Relaxed structures from a DFT study of Si on B's site at the coherent twin boundary on (111) in BP (F-43m); a rotation twin

They can include metastable forms, forms that only their symmetry keeps from distorting, and reference structures, such as a clean host or a free molecule. Many lattices were held, and may come from another functional. Learned potentials proposed many of the starting structures, and made any amorphous part.

A periodic cell with the fault and a point defect at one site (167 B, 168 P and 1 Si atoms, charge +1), relaxed in r2SCAN:
336
Lattice="9.6139 -5.5506 0 0 11.1011 0 0 0 36.678" pbc="T T T"
P 4.808 -2.777 1.928
P 8.013 -2.777 1.928
P 0.001 -0.001 1.929
P 3.206 -0.002 1.928
P 6.41 -0.001 1.929
P 1.603 2.774 1.929
P 4.808 2.774 1.929
P 8.012 2.774 1.928
P 0.001 5.549 1.928
P 3.206 5.549 1.929
P 6.41 5.549 1.928
P 1.604 8.325 1.927
B 6.41 -3.702 2.579
B 1.604 -0.926 2.581
B 4.808 -0.927 2.581
B 8.013 -0.927 2.581
B 0.001 1.849 2.582
B 3.206 1.849 2.581
B 6.41 1.849 2.581
B 1.603 4.624 2.582
B 4.808 4.624 2.582
B 8.013 4.624 2.581
B 0.001 7.399 2.579
B 3.206 7.4 2.581
P 6.41 -3.702 4.537
P 1.604 -0.927 4.541
P 4.808 -0.927 4.541
P 8.013 -0.927 4.541
P 0.001 1.849 4.542
P 3.206 1.849 4.542
P 6.411 1.849 4.542
P 1.603 4.624 4.542
P 4.808 4.624 4.542
P 8.013 4.624 4.541
P 0.001 7.399 4.537
P 3.206 7.4 4.541
B 3.206 -1.852 5.195
B 6.411 -1.853 5.192
B 1.603 0.924 5.195
B 4.808 0.924 5.195
B 8.014 0.924 5.192
B 0.001 3.699 5.195
B 3.206 3.699 5.195
B 6.41 3.699 5.195
B 1.602 6.475 5.192
B 4.809 6.475 5.192
B 8.011 6.474 5.192
B 0.001 9.248 5.192
P 9.613 3.695 7.15
P 1.602 6.477 7.15
P 4.81 6.478 7.15
P 6.412 -1.855 7.15
P 1.601 0.923 7.154
P 4.81 0.923 7.154
P 8.016 0.924 7.15
P 0 3.699 7.155
P 3.205 3.701 7.154
P 6.411 3.7 7.154
P 8.009 6.474 7.15
P 3.205 9.249 7.154
B 4.809 -2.775 7.81
B 8.013 -2.778 7.81
B 3.206 -0.002 7.809
B 6.418 -0.006 7.798
B 1.602 2.774 7.809
B 4.809 2.775 7.809
B 8.011 2.772 7.81
B 0.003 5.549 7.81
B 6.408 5.55 7.811
B 9.607 5.544 7.797
B 3.206 5.558 7.798
B 1.602 8.326 7.81
P 4.811 -2.775 9.796
P 8.012 -2.78 9.796
P 3.206 -0.009 9.794
P 6.428 -0.012 9.774
P 1.596 2.778 9.794
P 4.815 2.778 9.794
P 8.012 2.771 9.796
P 9.596 5.539 9.774
P 0.003 5.551 9.796
P 3.205 5.571 9.774
P 6.407 5.551 9.796
P 1.601 8.327 9.796
B 1.582 0.912 10.419
B 4.829 0.912 10.42
B 3.205 3.724 10.419
B 6.413 -1.855 10.46
B 9.611 -1.849 10.46
B 8.017 0.923 10.46
B 6.413 3.701 10.46
B 9.611 3.696 10.46
B 1.601 6.479 10.46
B 4.809 6.479 10.46
B 8.008 6.473 10.46
B 3.205 9.246 10.46
P 6.428 -1.872 12.425
P 9.611 -1.849 12.42
P 1.44 0.831 12.359
P 4.971 0.83 12.36
P 8.04 0.919 12.425
P 6.414 3.702 12.421
P 9.596 3.679 12.424
P 3.205 3.888 12.359
P 1.594 6.501 12.424
P 4.816 6.501 12.424
P 7.985 6.47 12.424
P 3.205 9.246 12.42
B 6.409 -3.701 13.089
B 9.566 -3.697 13.09
B 4.828 -0.97 13.09
B 8.015 -0.927 13.088
Si 3.206 1.85 13.088
B 6.459 1.854 13.09
B 8.009 4.624 13.088
B 1.575 4.665 13.09
B 4.835 4.665 13.09
B 0.001 7.401 13.089
B 3.205 7.403 13.088
B 1.582 10.131 13.09
P 6.41 -3.701 15.055
P 9.606 -3.705 15.058
P 4.815 -0.93 15.058
P 8.014 -0.927 15.052
P 6.418 1.846 15.058
P 1.602 4.634 15.058
P 4.807 4.635 15.059
P 8.009 4.624 15.053
P 0 7.4 15.055
P 3.205 7.404 15.053
P 1.595 10.171 15.058
P 3.205 1.85 15.254
B 8.009 -2.774 15.713
B 3.205 -0.035 15.747
B 6.414 -0.002 15.712
B 9.611 0.001 15.712
B 1.572 2.793 15.747
B 4.838 2.793 15.747
B 8.015 2.776 15.713
B 9.61 5.548 15.712
B 3.205 5.556 15.712
B 6.412 5.552 15.713
B 1.602 8.323 15.713
B 4.807 8.323 15.713
P 4.807 -2.777 17.678
P 8.01 -2.774 17.678
P 3.205 -0.017 17.703
P 6.411 -0.001 17.677
P 9.612 0.002 17.678
P 1.587 2.785 17.702
P 4.823 2.785 17.703
P 8.013 2.777 17.678
P 3.205 5.554 17.677
P 6.411 5.552 17.678
P 9.612 5.55 17.677
P 1.602 8.325 17.678
B 8.011 -4.623 18.33
B 6.408 -1.85 18.33
B 9.604 -1.844 18.343
B 1.599 0.924 18.334
B 4.81 0.924 18.334
B 8.011 0.927 18.329
B 3.205 3.705 18.334
B 6.42 3.707 18.343
B 1.601 6.476 18.33
B 4.808 6.476 18.33
B 3.205 9.239 18.343
B 0.001 9.251 18.329
P 8.012 -4.624 20.293
P 6.409 -1.849 20.293
P 9.609 -1.846 20.301
P 1.601 0.926 20.296
P 4.809 0.925 20.296
P 8.011 0.927 20.293
P 3.204 3.703 20.296
P 6.414 3.704 20.301
P 1.602 6.477 20.293
P 4.807 6.477 20.293
P 3.205 9.247 20.301
P 0.001 9.252 20.293
B 6.409 -3.699 20.944
B 9.612 -3.699 20.946
B 1.602 -0.925 20.946
B 4.807 -0.925 20.946
B 8.008 -0.922 20.948
B 3.205 1.851 20.944
B 6.411 1.852 20.946
B 1.601 4.628 20.946
B 4.808 4.627 20.946
B 8.015 4.628 20.948
B 0 7.402 20.944
B 3.204 7.398 20.948
P 6.409 -3.699 22.906
P 1.602 -0.924 22.907
P 4.807 -0.924 22.908
P 8.01 -0.923 22.908
P 0 1.852 22.908
P 3.205 1.852 22.906
P 6.41 1.852 22.908
P 1.602 4.627 22.908
P 4.807 4.627 22.907
P 8.013 4.628 22.908
P 0 7.402 22.906
P 3.205 7.4 22.908
B 4.807 -2.774 23.558
B 8.011 -2.773 23.558
B 0.001 0.002 23.559
B 3.205 0.001 23.558
B 6.409 0.002 23.56
B 1.602 2.777 23.558
B 4.807 2.777 23.558
B 8.012 2.777 23.558
B -0.001 5.552 23.558
B 3.205 5.551 23.559
B 6.41 5.552 23.558
B 1.603 8.327 23.558
P 4.808 -2.775 25.518
P 8.012 -2.774 25.518
P 0.001 0.001 25.519
P 3.205 0.001 25.518
P 6.409 0.001 25.519
P 1.603 2.776 25.518
P 4.807 2.776 25.518
P 8.012 2.776 25.518
P 0 5.552 25.518
P 3.205 5.551 25.519
P 6.41 5.552 25.518
P 1.603 8.327 25.518
B 8.012 -4.625 26.171
B 3.205 -1.849 26.17
B 6.409 -1.849 26.171
B 1.603 0.926 26.171
B 4.807 0.926 26.171
B 8.012 0.926 26.171
B 0 3.701 26.17
B 3.205 3.701 26.171
B 6.409 3.701 26.17
B 1.603 6.476 26.171
B 4.807 6.476 26.171
B 0.001 9.252 26.171
P 8.012 -4.625 28.155
P 3.205 -1.85 28.154
P 6.41 -1.85 28.155
P 1.602 0.925 28.155
P 4.807 0.925 28.155
P 8.012 0.926 28.155
P 0 3.701 28.154
P 3.205 3.701 28.155
P 6.409 3.701 28.154
P 1.602 6.476 28.155
P 4.807 6.476 28.155
P 0 9.251 28.155
B 4.807 -2.775 28.811
B 8.012 -2.775 28.811
B 0 0 28.812
B 3.205 0 28.811
B 6.41 0 28.812
B 1.603 2.776 28.811
B 4.807 2.776 28.811
B 8.012 2.776 28.811
B 0 5.551 28.811
B 3.205 5.551 28.812
B 6.409 5.551 28.811
B 1.603 8.326 28.811
P 4.807 -2.775 30.769
P 8.012 -2.775 30.769
P 0 0 30.769
P 3.205 0 30.769
P 6.41 0 30.77
P 1.603 2.775 30.769
P 4.807 2.775 30.769
P 8.012 2.775 30.769
P 0 5.551 30.769
P 3.205 5.551 30.77
P 6.409 5.551 30.769
P 1.602 8.326 30.769
B 6.41 -3.7 31.421
B 1.603 -0.925 31.421
B 4.807 -0.925 31.421
B 8.012 -0.925 31.421
B 0.001 1.85 31.421
B 3.205 1.85 31.421
B 6.41 1.85 31.421
B 1.603 4.625 31.421
B 4.807 4.625 31.421
B 8.012 4.625 31.421
B 0 7.401 31.421
B 3.205 7.401 31.421
P 6.41 -3.701 33.381
P 1.603 -0.926 33.381
P 4.807 -0.926 33.381
P 8.012 -0.926 33.381
P 0.001 1.85 33.381
P 3.205 1.849 33.382
P 6.41 1.85 33.381
P 1.603 4.625 33.381
P 4.808 4.625 33.381
P 8.012 4.625 33.381
P 0 7.4 33.381
P 3.205 7.4 33.381
B 8.012 -4.626 34.033
B 3.205 -1.851 34.033
B 6.41 -1.851 34.033
B 1.603 0.924 34.034
B 4.808 0.924 34.034
B 8.012 0.924 34.034
B 0.001 3.7 34.034
B 3.205 3.7 34.034
B 6.41 3.7 34.034
B 1.603 6.475 34.033
B 4.807 6.475 34.033
B 0.001 9.25 34.033
P 8.013 -4.627 35.993
P 3.205 -1.852 35.993
P 6.41 -1.851 35.993
P 1.603 0.924 35.994
P 4.808 0.924 35.994
P 8.012 0.924 35.994
P 0.001 3.699 35.994
P 3.206 3.699 35.994
P 6.41 3.699 35.994
P 1.603 6.474 35.993
P 4.808 6.474 35.993
P 0.001 9.25 35.993
B 4.808 -2.777 36.646
B 8.013 -2.776 36.646
B 0.001 -0.001 36.646
B 3.206 -0.001 36.646
B 6.41 -0.001 36.646
B 1.604 2.774 36.646
B 4.808 2.774 36.646
B 8.012 2.774 36.646
B 0.001 5.549 36.646
B 3.206 5.549 36.647
B 6.41 5.55 36.646
B 1.603 8.325 36.646

A periodic cell with the fault and a point defect at one site (167 B, 168 P and 1 Si atoms, charge +1), relaxed in r2SCAN:
336
Lattice="9.6139 -5.5506 0 0 11.1011 0 0 0 36.678" pbc="T T T"
P 4.806 -2.776 1.932
P 8.011 -2.776 1.932
P -0.001 -0.001 1.932
P 3.204 -0.001 1.932
P 6.409 -0.001 1.931
P 1.602 2.775 1.932
P 4.806 2.775 1.931
P 8.011 2.775 1.932
P 3.204 5.55 1.931
P 6.409 5.55 1.932
P -0.001 5.55 1.932
P 1.602 8.325 1.932
B 6.409 -3.701 2.584
B 1.602 -0.926 2.584
B 4.807 -0.926 2.584
B 8.011 -0.926 2.584
B 0 1.85 2.584
B 3.204 1.85 2.584
B 6.409 1.85 2.584
B 1.602 4.625 2.584
B 4.806 4.625 2.584
B 8.011 4.625 2.584
B 0 7.4 2.584
B 3.204 7.4 2.584
P 6.409 -3.701 4.544
P 1.602 -0.926 4.545
P 4.806 -0.926 4.544
P 8.011 -0.925 4.544
P -0.001 1.85 4.545
P 3.204 1.849 4.544
P 6.408 1.849 4.544
P 1.602 4.625 4.544
P 4.806 4.625 4.544
P 8.011 4.625 4.545
P -0.001 7.4 4.544
P 3.204 7.4 4.544
B 8.011 -4.626 5.198
B 3.204 -1.851 5.197
B 6.409 -1.851 5.196
B 1.602 0.924 5.197
B 4.806 0.924 5.196
B 8.011 0.925 5.196
B -0.001 3.7 5.197
B 3.204 3.7 5.196
B 6.408 3.7 5.197
B 1.602 6.475 5.196
B 4.806 6.475 5.196
B -0.001 9.251 5.198
P 8.011 -4.626 7.157
P 3.205 -1.851 7.156
P 6.41 -1.85 7.155
P 1.602 0.925 7.156
P 4.806 0.924 7.155
P 8.01 0.925 7.155
P 0 3.701 7.156
P 3.203 3.7 7.155
P 6.408 3.699 7.156
P 1.602 6.476 7.155
P 4.807 6.474 7.155
P 0 9.25 7.157
B 4.809 -2.777 7.808
B 8.011 -2.775 7.81
B 0 -0.001 7.812
B 3.204 -0.001 7.81
B 6.409 0 7.811
B 1.602 2.775 7.81
B 4.804 2.774 7.808
B 8.011 2.775 7.81
B 6.409 5.55 7.81
B 0 5.553 7.808
B 3.204 5.55 7.811
B 1.602 8.325 7.81
P 4.813 -2.779 9.789
P 8.012 -2.773 9.794
P 0 0 9.797
P 3.206 -0.002 9.794
P 6.409 0 9.796
P 1.602 2.777 9.794
P 4.802 2.772 9.789
P 8.01 2.774 9.794
P 6.408 5.549 9.794
P 0 5.557 9.789
P 3.205 5.551 9.796
P 1.605 8.325 9.794
B 3.213 -1.855 10.443
B 0 3.71 10.443
B 6.401 3.695 10.443
B 8.011 -4.625 10.454
B 6.411 -1.85 10.456
B 1.603 0.925 10.454
B 4.806 0.924 10.456
B 8.011 0.926 10.456
B 3.203 3.7 10.456
B 1.603 6.476 10.456
B 4.808 6.474 10.456
B 0 9.249 10.454
P 8.005 -4.622 12.412
P 3.223 -1.861 12.393
P 6.412 -1.849 12.415
P 1.61 0.929 12.412
P 4.808 0.923 12.415
P 8.01 0.926 12.415
P 0.001 3.721 12.392
P 3.203 3.701 12.415
P 6.392 3.69 12.393
P 1.605 6.477 12.415
P 4.808 6.473 12.415
P 0.001 9.242 12.412
B 1.624 -0.937 13.032
B 0.001 1.874 13.032
B 7.991 4.613 13.032
B 6.406 -3.699 13.074
B 4.812 -0.926 13.073
B 8.011 -0.921 13.073
B 6.407 1.847 13.073
B 3.208 1.852 13.074
B 1.604 4.63 13.073
B 4.803 4.625 13.073
B 0.001 7.397 13.074
B 3.208 7.397 13.073
P 6.406 -3.698 15.037
P 1.767 -1.019 14.975
P 4.835 -0.93 15.041
P 8.004 -0.9 15.041
P 6.392 1.829 15.041
P 3.209 1.853 15.037
P 0 2.037 14.976
P 7.851 4.532 14.975
P 4.781 4.62 15.041
P 1.613 4.651 15.041
P 0.001 7.396 15.037
P 3.224 7.38 15.041
B 4.81 -2.777 15.704
B 7.984 -2.735 15.706
Si 0.002 -0.001 15.705
B 3.255 0.004 15.706
B 6.411 0 15.706
B 7.991 2.731 15.706
B 1.63 2.815 15.706
B 4.805 2.774 15.704
B 0.001 5.553 15.704
B 3.206 5.55 15.706
B 6.362 5.555 15.706
B 1.624 8.281 15.706
P 4.811 -2.777 17.669
P 8.013 -2.766 17.674
P 3.213 -0.004 17.675
P 6.411 0 17.671
P 1.603 2.784 17.675
P 4.806 2.774 17.669
P 8.005 2.771 17.675
P 6.403 5.546 17.675
P 0.001 5.553 17.669
P 3.206 5.55 17.671
P 1.611 8.321 17.675
P 0.001 0 17.87
B 3.21 -1.853 18.329
B 6.408 -1.849 18.329
B 4.811 0.926 18.329
B 8.013 0.922 18.329
B 0.001 3.705 18.328
B 3.208 3.702 18.329
B 6.406 3.698 18.329
B 1.604 6.473 18.329
B 4.805 6.477 18.329
B 7.982 -4.608 18.364
B 1.634 0.942 18.364
B 0.001 9.216 18.364
P 7.997 -4.616 20.319
P 3.208 -1.851 20.293
P 6.409 -1.849 20.294
P 1.619 0.934 20.319
P 4.81 0.926 20.294
P 8.013 0.923 20.294
P 0.001 3.703 20.293
P 3.207 3.701 20.294
P 6.409 3.699 20.293
P 1.604 6.474 20.294
P 4.807 6.476 20.294
P 0.001 9.233 20.32
B 4.808 -0.924 20.946
B 8.012 -0.926 20.946
B 6.411 1.849 20.946
B 1.604 4.625 20.946
B 4.808 4.627 20.946
B 3.205 7.4 20.946
B 6.4 -3.694 20.959
B 1.607 -0.927 20.95
B 0.001 1.854 20.95
B 3.217 1.856 20.959
B 8.009 4.624 20.95
B 0.001 7.388 20.959
P 6.406 -3.698 22.917
P 1.605 -0.926 22.913
P 4.808 -0.925 22.909
P 8.013 -0.925 22.909
P 0.001 1.852 22.913
P 3.211 1.853 22.917
P 6.411 1.85 22.909
P 1.604 4.625 22.909
P 4.808 4.626 22.91
P 8.011 4.625 22.913
P 0.001 7.395 22.917
P 3.206 7.401 22.909
B 4.805 -2.774 23.565
B 8.012 -2.774 23.562
B 0.001 0 23.561
B 3.207 0.001 23.563
B 6.41 0 23.56
B 1.605 2.776 23.562
B 4.811 2.777 23.565
B 8.013 2.774 23.562
B 0.001 5.547 23.564
B 3.206 5.551 23.56
B 6.409 5.551 23.563
B 1.604 8.324 23.563
P 4.807 -2.774 25.524
P 8.013 -2.775 25.523
P 0.001 0 25.522
P 3.206 0 25.523
P 6.411 0 25.521
P 1.604 2.776 25.522
P 4.81 2.776 25.524
P 8.013 2.775 25.523
P 0.001 5.549 25.523
P 3.206 5.551 25.521
P 6.41 5.551 25.523
P 1.604 8.326 25.523
B 8.013 -4.625 26.174
B 3.205 -1.85 26.176
B 6.41 -1.85 26.174
B 1.604 0.925 26.174
B 4.809 0.926 26.175
B 8.013 0.925 26.174
B 0.001 3.7 26.176
B 3.206 3.701 26.174
B 6.411 3.701 26.176
B 1.604 6.475 26.174
B 4.808 6.476 26.175
B 0.001 9.251 26.174
P 8.012 -4.625 28.159
P 6.41 -1.85 28.159
P 3.205 -1.85 28.159
P 1.603 0.925 28.159
P 4.808 0.925 28.159
P 8.013 0.925 28.159
P 0.001 3.7 28.159
P 3.206 3.7 28.159
P 6.411 3.701 28.159
P 1.603 6.476 28.159
P 4.808 6.476 28.159
P 0.001 9.251 28.159
B 4.808 -2.775 28.815
B 8.012 -2.775 28.815
B 0.001 0 28.814
B 3.206 0 28.815
B 6.41 0 28.815
B 1.604 2.775 28.815
B 4.808 2.776 28.815
B 8.013 2.775 28.815
B 0.001 5.55 28.815
B 3.206 5.551 28.815
B 6.41 5.551 28.815
B 1.603 8.326 28.815
P 4.807 -2.775 30.773
P 8.012 -2.775 30.773
P 0.001 0 30.773
P 3.205 0 30.773
P 6.41 0 30.773
P 1.603 2.775 30.773
P 4.808 2.775 30.773
P 8.012 2.775 30.773
P 0.001 5.55 30.773
P 3.205 5.551 30.773
P 6.41 5.551 30.773
P 1.603 8.326 30.773
B 6.41 -3.7 31.425
B 1.603 -0.925 31.424
B 4.808 -0.925 31.424
B 8.012 -0.925 31.424
B 0.001 1.85 31.424
B 3.206 1.85 31.425
B 6.41 1.85 31.425
B 1.603 4.625 31.424
B 4.808 4.626 31.424
B 8.012 4.626 31.424
B 0.001 7.401 31.425
B 3.205 7.401 31.425
P 6.409 -3.701 33.385
P 1.602 -0.925 33.385
P 4.807 -0.925 33.385
P 8.012 -0.925 33.385
P 0 1.85 33.385
P 3.205 1.85 33.385
P 6.41 1.85 33.385
P 1.603 4.625 33.385
P 4.807 4.625 33.385
P 8.012 4.625 33.385
P 0 7.401 33.385
P 3.205 7.401 33.385
B 8.012 -4.625 34.037
B 3.205 -1.85 34.037
B 6.41 -1.85 34.037
B 1.603 0.925 34.037
B 4.808 0.925 34.037
B 8.012 0.925 34.037
B 0.001 3.7 34.037
B 3.205 3.7 34.037
B 6.41 3.7 34.037
B 1.603 6.475 34.037
B 4.807 6.476 34.037
B 0 9.251 34.037
P 8.011 -4.626 35.997
P 3.204 -1.851 35.997
P 6.409 -1.851 35.997
P 1.602 0.925 35.997
P 4.807 0.925 35.997
P 8.012 0.925 35.997
P 0 3.7 35.997
P 3.205 3.7 35.997
P 6.409 3.7 35.997
P 1.602 6.475 35.997
P 4.807 6.475 35.997
P 0 9.251 35.997
B 4.807 -2.776 36.649
B 8.012 -2.776 36.649
B 0 0 36.649
B 3.205 0 36.649
B 6.409 0 36.649
B 1.602 2.775 36.649
B 4.807 2.775 36.649
B 8.012 2.775 36.649
B 0 5.55 36.649
B 3.205 5.55 36.649
B 6.409 5.55 36.649
B 1.602 8.326 36.649

A periodic cell with the fault and a point defect at one site (167 B, 168 P and 1 Si atoms, charge +1), relaxed in r2SCAN:
336
Lattice="9.6139 -5.5506 0 0 11.1011 0 0 0 36.678" pbc="T T T"
P 4.803 -2.774 1.947
P 6.409 0 1.948
P 4.809 2.777 1.947
P -0.001 5.547 1.947
P 3.204 5.551 1.948
P 8.003 -2.771 1.952
P 3.212 0.005 1.952
P 1.609 2.78 1.952
P 8.011 2.766 1.952
P 6.401 5.555 1.952
P 1.602 8.317 1.952
P -0.001 0 2.149
B 6.404 -3.698 2.606
B 1.633 -0.943 2.642
B 4.809 -0.926 2.606
B 8.011 -0.922 2.606
B 6.407 1.849 2.606
B -0.001 1.886 2.642
B 3.208 1.853 2.606
B 1.602 4.628 2.606
B 4.804 4.625 2.606
B 7.98 4.608 2.642
B -0.001 7.396 2.606
B 3.206 7.399 2.606
P 6.407 -3.699 4.571
P 1.617 -0.934 4.597
P 4.808 -0.926 4.572
P 8.01 -0.923 4.571
P 6.407 1.849 4.572
P -0.001 1.868 4.597
P 3.206 1.851 4.571
P 1.602 4.627 4.572
P 4.804 4.625 4.571
P 7.995 4.617 4.597
P -0.001 7.399 4.571
P 3.205 7.399 4.572
B 8.007 -4.623 5.228
B 3.215 -1.856 5.236
B 6.41 -1.85 5.223
B 1.605 0.927 5.228
B 4.806 0.924 5.223
B 8.01 0.926 5.223
B -0.001 3.713 5.236
B 3.203 3.701 5.223
B 6.398 3.694 5.236
B 1.603 6.476 5.223
B 4.806 6.475 5.223
B -0.001 9.247 5.228
P 8.009 -4.625 7.189
P 3.209 -1.853 7.193
P 6.409 -1.85 7.185
P 1.603 0.926 7.189
P 4.806 0.925 7.186
P 8.01 0.925 7.185
P -0.001 3.706 7.193
P 3.203 3.7 7.186
P 6.404 3.698 7.193
P 1.602 6.476 7.185
P 4.806 6.475 7.185
P -0.001 9.249 7.189
B 4.809 -2.777 7.842
B 8.011 -2.773 7.84
B -0.001 0 7.838
B 3.205 -0.001 7.84
B 6.409 0 7.838
B 1.602 2.777 7.84
B 4.803 2.774 7.842
B 8.01 2.775 7.84
B 6.407 5.55 7.84
B -0.001 5.554 7.842
B 3.204 5.551 7.838
B 1.603 8.325 7.84
P 4.808 -2.776 9.825
P 8.011 -2.775 9.824
P 0 0 9.823
P 3.205 0 9.824
P 6.409 0 9.823
P 1.602 2.776 9.824
P 4.805 2.775 9.825
P 8.011 2.775 9.824
P 0 5.552 9.825
P 3.204 5.551 9.823
P 6.408 5.551 9.824
P 1.602 8.326 9.824
B 8.011 -4.625 10.479
B 3.205 -1.85 10.48
B 6.409 -1.85 10.48
B 1.602 0.925 10.479
B 4.807 0.925 10.48
B 8.011 0.925 10.48
B -0.001 3.701 10.48
B 3.204 3.701 10.48
B 6.408 3.7 10.48
B 1.602 6.476 10.48
B 4.806 6.476 10.48
B -0.001 9.251 10.479
P 8.011 -4.625 12.438
P 3.205 -1.85 12.438
P 6.409 -1.849 12.439
P 1.602 0.926 12.438
P 4.807 0.925 12.439
P 8.011 0.925 12.439
P 0 3.701 12.438
P 3.204 3.701 12.439
P 6.409 3.701 12.438
P 1.602 6.476 12.439
P 4.807 6.476 12.439
P 0 9.251 12.438
B 6.409 -3.7 13.089
B 1.602 -0.925 13.089
B 4.807 -0.925 13.089
B 8.011 -0.925 13.089
B 0 1.851 13.089
B 3.204 1.851 13.089
B 6.409 1.851 13.089
B 1.602 4.626 13.089
B 4.807 4.626 13.089
B 8.011 4.626 13.089
B 0 7.401 13.089
B 3.204 7.401 13.089
P 6.409 -3.7 15.05
P 1.602 -0.924 15.05
P 4.807 -0.924 15.05
P 8.012 -0.925 15.05
P 0 1.851 15.05
P 3.205 1.851 15.05
P 6.409 1.851 15.05
P 1.602 4.626 15.05
P 4.807 4.626 15.05
P 8.012 4.626 15.05
P 0 7.401 15.05
P 3.205 7.401 15.05
B 4.807 -2.775 15.701
B 8.012 -2.775 15.701
B 0 0.001 15.701
B 3.205 0.001 15.701
B 6.409 0.001 15.701
B 1.602 2.776 15.701
B 4.807 2.776 15.701
B 8.012 2.776 15.701
B 0 5.551 15.701
B 3.205 5.551 15.701
B 6.409 5.551 15.701
B 1.602 8.327 15.701
P 4.807 -2.774 17.662
P 8.012 -2.775 17.662
P 0 0.001 17.662
P 3.205 0.001 17.662
P 6.41 0.001 17.662
P 1.603 2.776 17.662
P 4.807 2.776 17.662
P 8.012 2.776 17.662
P 0 5.551 17.662
P 3.205 5.551 17.662
P 6.41 5.551 17.662
P 1.603 8.327 17.662
B 8.012 -4.625 18.313
B 3.205 -1.849 18.313
B 6.41 -1.849 18.313
B 1.603 0.926 18.313
B 4.807 0.926 18.313
B 8.012 0.926 18.313
B 0 3.701 18.313
B 3.205 3.701 18.313
B 6.41 3.701 18.313
B 1.603 6.476 18.313
B 4.807 6.476 18.314
B 0 9.252 18.313
P 8.012 -4.625 20.274
P 3.205 -1.849 20.274
P 6.41 -1.849 20.274
P 1.603 0.926 20.274
P 4.808 0.926 20.274
P 8.012 0.926 20.274
P 0.001 3.701 20.274
P 3.205 3.701 20.274
P 6.41 3.701 20.274
P 1.603 6.476 20.274
P 4.807 6.476 20.274
P 0.001 9.252 20.274
B 6.41 -3.7 20.926
B 1.603 -0.924 20.926
B 4.807 -0.924 20.926
B 8.012 -0.924 20.926
B 0 1.851 20.926
B 3.205 1.851 20.926
B 6.41 1.851 20.926
B 1.603 4.626 20.926
B 4.807 4.626 20.926
B 8.012 4.626 20.926
B 0.001 7.401 20.926
B 3.205 7.402 20.926
P 6.41 -3.699 22.886
P 1.603 -0.924 22.886
P 4.808 -0.924 22.886
P 8.012 -0.924 22.886
P 0.001 1.851 22.886
P 3.205 1.851 22.886
P 6.41 1.851 22.886
P 1.603 4.626 22.886
P 4.808 4.626 22.886
P 8.012 4.626 22.886
P 0.001 7.401 22.886
P 3.205 7.402 22.886
B 4.807 -2.775 23.539
B 8.012 -2.775 23.538
B 0 0.001 23.539
B 3.205 0.001 23.538
B 6.41 0.001 23.538
B 1.603 2.776 23.538
B 4.807 2.776 23.539
B 8.012 2.776 23.538
B 0.001 5.551 23.539
B 3.205 5.551 23.538
B 6.41 5.552 23.538
B 1.603 8.327 23.538
P 4.807 -2.775 25.497
P 8.012 -2.775 25.497
P 0 0.001 25.498
P 3.205 0.001 25.497
P 6.41 0.001 25.497
P 1.603 2.776 25.497
P 4.807 2.776 25.497
P 8.012 2.776 25.497
P 0 5.551 25.497
P 3.205 5.551 25.497
P 6.41 5.552 25.497
P 1.602 8.326 25.497
B 8.012 -4.625 26.152
B 3.204 -1.849 26.15
B 6.41 -1.849 26.152
B 1.602 0.926 26.152
B 4.807 0.926 26.152
B 8.012 0.926 26.152
B 0 3.7 26.15
B 3.205 3.701 26.152
B 6.41 3.701 26.15
B 1.603 6.476 26.152
B 4.807 6.476 26.152
B 0 9.252 26.152
P 8.011 -4.625 28.136
P 3.204 -1.849 28.133
P 6.408 -1.849 28.135
P 1.602 0.926 28.136
P 4.807 0.926 28.135
P 8.011 0.925 28.135
P 0 3.7 28.133
P 3.205 3.701 28.135
P 6.41 3.701 28.133
P 1.602 6.475 28.135
P 4.806 6.476 28.135
P 0 9.251 28.136
B 4.804 -2.773 28.791
B 8.012 -2.775 28.793
B 0 0 28.795
B 3.205 0 28.793
B 6.409 0 28.795
B 1.602 2.776 28.793
B 4.81 2.777 28.791
B 8.011 2.776 28.793
B 0 5.548 28.791
B 3.205 5.551 28.795
B 6.409 5.551 28.793
B 1.603 8.326 28.793
P 4.801 -2.772 30.746
P 4.812 2.779 30.746
P 0 5.545 30.746
P 8.009 -2.774 30.75
P 0 0 30.754
P 3.206 0.001 30.75
P 6.409 0 30.753
P 1.604 2.777 30.75
P 8.011 2.774 30.75
P 3.204 5.551 30.753
P 6.407 5.552 30.75
P 1.602 8.324 30.75
B 6.401 -3.695 31.394
B 1.603 -0.925 31.405
B 4.806 -0.924 31.407
B 8.011 -0.926 31.407
B 0 1.852 31.405
B 3.212 1.855 31.394
B 6.41 1.85 31.407
B 1.602 4.625 31.407
B 4.807 4.627 31.407
B 8.01 4.625 31.405
B 0 7.392 31.394
B 3.203 7.401 31.407
P 6.39 -3.69 33.346
P 3.222 1.861 33.346
P -0.001 7.38 33.346
P 1.609 -0.929 33.366
P 4.806 -0.922 33.369
P 8.009 -0.926 33.369
P 6.411 1.849 33.369
P -0.001 1.859 33.366
P 1.604 4.624 33.369
P 4.807 4.628 33.369
P 8.004 4.621 33.366
P 3.202 7.4 33.37
B 7.99 -4.613 33.986
B 3.208 -1.852 34.029
B 6.406 -1.847 34.028
B 1.623 0.937 33.986
B 4.811 0.926 34.028
B 8.01 0.921 34.028
B -0.001 3.704 34.029
B 3.207 3.704 34.028
B 6.405 3.699 34.029
B 1.603 6.471 34.028
B 4.802 6.477 34.028
B -0.001 9.227 33.986
P 7.848 -4.532 35.93
P 1.764 1.019 35.93
P -0.001 9.064 35.93
P 3.208 -1.853 35.992
P 6.391 -1.83 35.996
P 4.833 0.931 35.996
P 8.002 0.899 35.996
P -0.001 3.705 35.992
P 3.222 3.721 35.996
P 6.405 3.698 35.992
P 1.61 6.45 35.996
P 4.78 6.481 35.996
Si 9.613 -5.55 36.66
B 4.804 -2.774 36.66
B 7.99 -2.731 36.661
B 3.252 -0.004 36.661
B 6.409 0 36.66
B 7.983 2.736 36.661
B 1.622 2.819 36.661
B 4.809 2.777 36.66
B -0.001 5.548 36.66
B 6.36 5.546 36.661
B 3.204 5.551 36.66
B 1.629 8.286 36.661
